Relaxed structures: F-43m GaN(110) on Pnma LaRhO3(100)

3 cells of GaN(110) on 1 of LaRhO3(100), with [1-1-2] along [001]; the film is strained by +1.2% and +0.1% in the plane and −0.2% along its normal. The learned potential PET-MAD placed the film on the substrate, for up to three pairs of terminations. DFT then relaxed up to 6 Å on each side of the interface, with the rest of the substrate held and the rest of the film rigid, and the same atoms of each slab alone.

The interface (36 Ga, 16 La, 36 N, 48 O and 16 Rh atoms), relaxed in r2SCAN+rVV10:
152
Lattice="5.5137 0 0 0 7.8813 0 0 0 53.76" pbc="T T F"
O 0.769 3.782 6.524
O 4.546 7.867 6.535
O 2.494 1.834 7.218
La 5.409 5.768 7.346
La 5.453 1.83 7.614
O 3.092 5.752 7.647
Rh 2.888 7.808 7.607
Rh 2.443 3.696 7.67
O 1.068 7.503 8.615
O 4.052 3.386 9.024
O 1.229 4.506 8.964
O 3.78 0.299 9.348
O 0.588 1.946 10.091
La 2.694 5.976 10.123
Rh 0.016 0.002 10.347
Rh 0.024 3.881 10.39
O 5.002 5.882 10.499
La 2.872 2.018 10.707
O 1.663 7.54 11.539
O 1.665 4.33 11.569
O 4.436 0.39 12.1
O 4.436 3.55 12.1
La 0.083 5.911 12.898
O 2.22 1.97 13.115
Rh 2.757 0 13.246
Rh 2.757 3.941 13.246
O 3.294 5.911 13.376
La 5.431 1.97 13.593
O 1.078 4.331 14.392
O 1.078 7.491 14.392
O 3.834 0.39 14.96
O 3.834 3.55 14.96
La 2.674 5.911 15.759
O 0.537 1.97 15.975
Rh 0 0 16.106
Rh 0 3.941 16.106
O 4.977 5.911 16.237
La 2.84 1.97 16.453
O 1.679 4.331 17.252
O 1.679 7.491 17.252
O 4.436 0.39 17.821
O 4.436 3.55 17.821
La 0.083 5.911 18.619
O 2.22 1.97 18.836
Rh 2.757 0 18.966
Rh 2.757 3.941 18.966
O 3.294 5.911 19.097
La 5.431 1.97 19.314
O 1.078 4.331 20.112
O 1.078 7.491 20.112
O 3.834 0.39 20.681
O 3.834 3.55 20.681
La 2.674 5.911 21.48
O 0.537 1.97 21.696
Rh 0 0 21.827
Rh 0 3.941 21.827
O 4.977 5.911 21.958
La 2.84 1.97 22.174
O 1.679 4.331 22.973
O 1.679 7.491 22.973
O 4.428 0.371 23.53
O 4.455 3.558 23.5
La 0.107 5.864 24.413
O 2.262 1.99 24.579
Rh 2.74 0.032 24.657
Rh 2.83 3.935 24.68
O 3.274 5.928 24.729
La 5.409 1.942 24.993
O 0.991 7.754 25.731
O 1.335 4.014 26.117
O 4.101 3.479 26.212
O 3.741 0.416 26.423
O 5.216 5.952 26.943
La 2.719 6 27.108
La 2.486 2.071 27.56
Rh 5.436 7.816 27.551
Rh 5.397 4.149 27.707
O 5.495 2.033 28.199
O 3.626 4.425 28.507
O 1.7 7.63 28.458
N 0.963 4.793 29.648
N 4.716 7.524 29.683
Ga 4.705 1.554 29.898
N 2.897 2.18 29.936
Ga 0.938 6.734 29.921
Ga 2.738 4.068 30.057
Ga 0.066 4.164 31.322
Ga 3.759 6.808 31.282
Ga 1.939 1.487 31.406
N 0.137 2.223 31.419
N 3.769 4.865 31.449
N 1.93 7.415 31.424
N 1.004 4.816 32.938
N 4.688 7.46 32.916
Ga 4.689 1.541 32.977
N 2.856 2.196 32.997
Ga 2.844 4.159 33.014
Ga 1.004 6.771 32.991
Ga 0.092 4.155 34.542
Ga 3.772 6.795 34.527
Ga 1.93 1.529 34.56
N 0.098 2.197 34.558
N 3.776 4.835 34.567
N 1.932 7.45 34.557
Ga 4.687 1.531 36.133
N 2.851 2.196 36.132
Ga 2.849 4.158 36.133
N 1.013 4.824 36.132
Ga 1.011 6.785 36.133
N 4.689 7.451 36.132
Ga 1.93 1.531 37.72
N 0.094 2.196 37.72
Ga 0.092 4.158 37.72
N 3.77 4.824 37.72
Ga 3.768 6.785 37.72
N 1.932 7.451 37.72
Ga 4.687 1.531 39.307
N 2.851 2.196 39.307
Ga 2.849 4.158 39.307
N 1.013 4.824 39.307
Ga 1.011 6.785 39.307
N 4.689 7.451 39.307
Ga 1.93 1.531 40.894
N 0.094 2.196 40.894
Ga 0.092 4.158 40.894
N 3.77 4.824 40.894
Ga 3.768 6.785 40.894
N 1.932 7.451 40.894
Ga 4.687 1.531 42.481
N 2.851 2.196 42.481
Ga 2.849 4.158 42.481
N 1.013 4.824 42.481
Ga 1.011 6.785 42.481
N 4.689 7.451 42.481
Ga 1.922 1.525 44.042
Ga 0.084 4.152 44.042
Ga 3.76 6.779 44.042
N 0.086 2.19 44.07
N 3.762 4.817 44.07
N 1.924 7.444 44.07
Ga 4.673 1.52 45.693
N 2.859 2.199 45.653
Ga 2.835 4.147 45.693
N 1.021 4.827 45.653
Ga 0.998 6.774 45.693
N 4.697 7.454 45.653
Ga 1.751 1.396 47.009
Ga 5.426 4.023 47.009
Ga 3.589 6.651 47.009
N 0.11 2.204 47.234
N 3.786 4.831 47.234
N 1.948 7.458 47.234

The strained slab of F-43m GaN(110) alone (36 Ga and 36 N atoms), relaxed in r2SCAN+rVV10:
72
Lattice="5.5137 0 0 0 7.8813 0 0 0 30.72" pbc="T T F"
N 2.869 2.206 6.64
N 1.031 4.833 6.64
N 4.707 7.46 6.64
Ga 4.513 1.401 6.86
Ga 2.675 4.028 6.86
Ga 0.837 6.655 6.86
Ga 1.922 1.522 8.185
N 0.108 2.204 8.222
Ga 0.084 4.15 8.185
N 3.784 4.831 8.222
Ga 3.76 6.777 8.185
N 1.946 7.458 8.222
Ga 4.685 1.528 9.83
N 2.85 2.194 9.811
Ga 2.847 4.155 9.83
N 1.012 4.821 9.811
Ga 1.009 6.782 9.83
N 4.688 7.448 9.811
Ga 1.934 1.533 11.391
N 0.099 2.2 11.398
Ga 0.096 4.16 11.391
N 3.775 4.827 11.398
Ga 3.772 6.788 11.391
N 1.937 7.454 11.398
Ga 4.688 1.533 12.977
N 2.852 2.199 12.977
Ga 2.85 4.16 12.977
N 1.014 4.826 12.977
Ga 1.012 6.787 12.977
N 4.69 7.453 12.977
Ga 1.931 1.533 14.564
N 0.095 2.199 14.564
Ga 0.093 4.16 14.564
N 3.771 4.826 14.564
Ga 3.769 6.787 14.564
N 1.933 7.453 14.564
Ga 4.688 1.533 16.151
N 2.852 2.199 16.151
Ga 2.85 4.16 16.151
N 1.014 4.826 16.151
Ga 1.012 6.787 16.151
N 4.69 7.453 16.151
Ga 1.931 1.533 17.738
N 0.095 2.199 17.738
Ga 0.093 4.16 17.738
N 3.771 4.826 17.738
Ga 3.769 6.787 17.738
N 1.933 7.453 17.738
Ga 4.688 1.533 19.326
N 2.852 2.199 19.325
Ga 2.85 4.16 19.326
N 1.014 4.826 19.325
Ga 1.012 6.787 19.326
N 4.69 7.453 19.325
Ga 1.923 1.527 20.887
N 0.087 2.192 20.914
Ga 0.085 4.154 20.887
N 3.763 4.819 20.914
Ga 3.761 6.781 20.887
N 1.925 7.447 20.914
Ga 4.675 1.522 22.537
N 2.861 2.202 22.498
Ga 2.837 4.149 22.537
N 1.023 4.829 22.498
Ga 0.999 6.776 22.537
N 4.699 7.456 22.498
Ga 1.752 1.399 23.853
Ga 5.428 4.026 23.853
Ga 3.59 6.653 23.853
N 0.111 2.206 24.078
N 3.787 4.833 24.078
N 1.949 7.46 24.078

The interface (36 Ga, 16 La, 36 N, 48 O and 16 Rh atoms), relaxed in r2SCAN+rVV10:
152
Lattice="5.5137 0 0 0 7.8813 0 0 0 53.76" pbc="T T F"
O 4.577 0.152 6.504
O 4.574 3.784 6.505
La 5.465 5.908 7.146
O 2.372 1.965 7.316
Rh 2.915 0.082 7.554
Rh 2.913 3.846 7.555
O 3.226 5.907 7.597
La 5.485 1.969 7.658
O 1.098 4.309 8.59
O 1.102 7.502 8.593
O 3.773 0.321 9.323
O 3.771 3.627 9.327
La 2.617 5.912 9.982
O 0.523 1.97 10.073
Rh 0.001 0.001 10.299
Rh 0.002 3.937 10.299
O 4.974 5.91 10.454
La 2.795 1.972 10.717
O 1.662 4.318 11.49
O 1.657 7.504 11.495
O 4.436 0.39 12.053
O 4.436 3.55 12.053
La 0.083 5.911 12.851
O 2.22 1.97 13.068
Rh 2.757 0 13.198
Rh 2.757 3.941 13.198
O 3.294 5.911 13.329
La 5.431 1.97 13.546
O 1.078 4.331 14.344
O 1.078 7.491 14.344
O 3.834 0.39 14.913
O 3.834 3.55 14.913
La 2.674 5.911 15.712
O 0.537 1.97 15.928
Rh 0 0 16.059
Rh 0 3.941 16.059
O 4.977 5.911 16.19
La 2.84 1.97 16.406
O 1.679 4.331 17.205
O 1.679 7.491 17.205
O 4.436 0.39 17.773
O 4.436 3.55 17.773
La 0.083 5.911 18.572
O 2.22 1.97 18.789
Rh 2.757 0 18.919
Rh 2.757 3.941 18.919
O 3.294 5.911 19.05
La 5.431 1.97 19.267
O 1.078 4.331 20.065
O 1.078 7.491 20.065
O 3.834 0.39 20.634
O 3.834 3.55 20.634
La 2.674 5.911 21.433
O 0.537 1.97 21.649
Rh 0 0 21.78
Rh 0 3.941 21.78
O 4.977 5.911 21.91
La 2.84 1.97 22.127
O 1.679 4.331 22.925
O 1.679 7.491 22.925
O 4.447 0.389 23.469
O 4.404 3.518 23.482
La 0.097 5.928 24.32
Rh 2.778 0.011 24.623
O 2.2 1.953 24.574
Rh 2.723 3.904 24.618
O 3.259 5.894 24.61
La 5.335 1.908 25.041
O 0.939 4.056 25.669
O 1.103 7.682 25.73
O 3.749 3.53 26.336
O 3.933 0.356 26.387
La 2.833 5.918 26.997
O 5.264 5.945 26.994
Rh 5.429 4.069 27.419
La 2.606 1.948 27.66
Rh 0.263 7.739 27.7
O 5.415 2.001 28.011
O 1.611 4.402 28.255
O 2.197 7.562 28.56
N 5.238 7.747 29.741
N 3.752 5.041 29.774
Ga 0.122 1.75 29.938
Ga 3.513 6.956 29.932
N 1.923 2.345 30.004
Ga 2.016 4.247 30.034
Ga 0.827 7.006 31.307
N 4.617 2.437 31.429
Ga 4.634 4.394 31.366
N 0.939 5.061 31.412
Ga 2.808 1.698 31.508
N 2.665 7.637 31.498
Ga 0.021 1.751 33.014
Ga 1.846 4.379 33.02
N 3.688 5.022 32.991
Ga 3.644 6.972 33.029
N 5.471 7.666 32.957
N 1.849 2.417 33.054
Ga 2.762 1.739 34.611
N 4.595 2.404 34.591
Ga 4.594 4.364 34.582
N 0.911 5.044 34.588
Ga 0.898 7.004 34.561
N 2.737 7.661 34.602
Ga 5.508 1.741 36.17
N 1.831 2.407 36.17
Ga 1.833 4.369 36.17
N 3.668 5.034 36.17
Ga 3.671 6.996 36.17
N 5.506 7.661 36.17
Ga 2.752 1.741 37.757
N 4.587 2.407 37.757
Ga 4.59 4.369 37.757
N 0.912 5.034 37.757
Ga 0.914 6.996 37.757
N 2.749 7.661 37.757
Ga 5.508 1.741 39.344
N 1.831 2.407 39.344
Ga 1.833 4.369 39.344
N 3.668 5.034 39.344
Ga 3.671 6.996 39.344
N 5.506 7.661 39.344
Ga 2.752 1.741 40.931
N 4.587 2.407 40.931
Ga 4.59 4.369 40.931
N 0.912 5.034 40.931
Ga 0.914 6.996 40.931
N 2.749 7.661 40.931
Ga 5.508 1.741 42.519
N 1.831 2.407 42.518
Ga 1.833 4.369 42.519
N 3.668 5.034 42.518
Ga 3.671 6.996 42.519
N 5.506 7.661 42.518
Ga 2.759 1.735 44.08
N 4.595 2.401 44.107
Ga 4.597 4.362 44.08
N 0.919 5.028 44.107
Ga 0.921 6.99 44.08
N 2.757 7.655 44.107
Ga 0.008 1.731 45.73
N 1.822 2.41 45.691
Ga 1.846 4.358 45.73
N 3.66 5.037 45.691
Ga 3.684 6.985 45.73
N 5.498 7.664 45.691
Ga 2.931 1.607 47.046
Ga 4.769 4.234 47.046
Ga 1.093 6.861 47.046
N 4.571 2.415 47.271
N 0.896 5.042 47.271
N 2.733 7.669 47.271
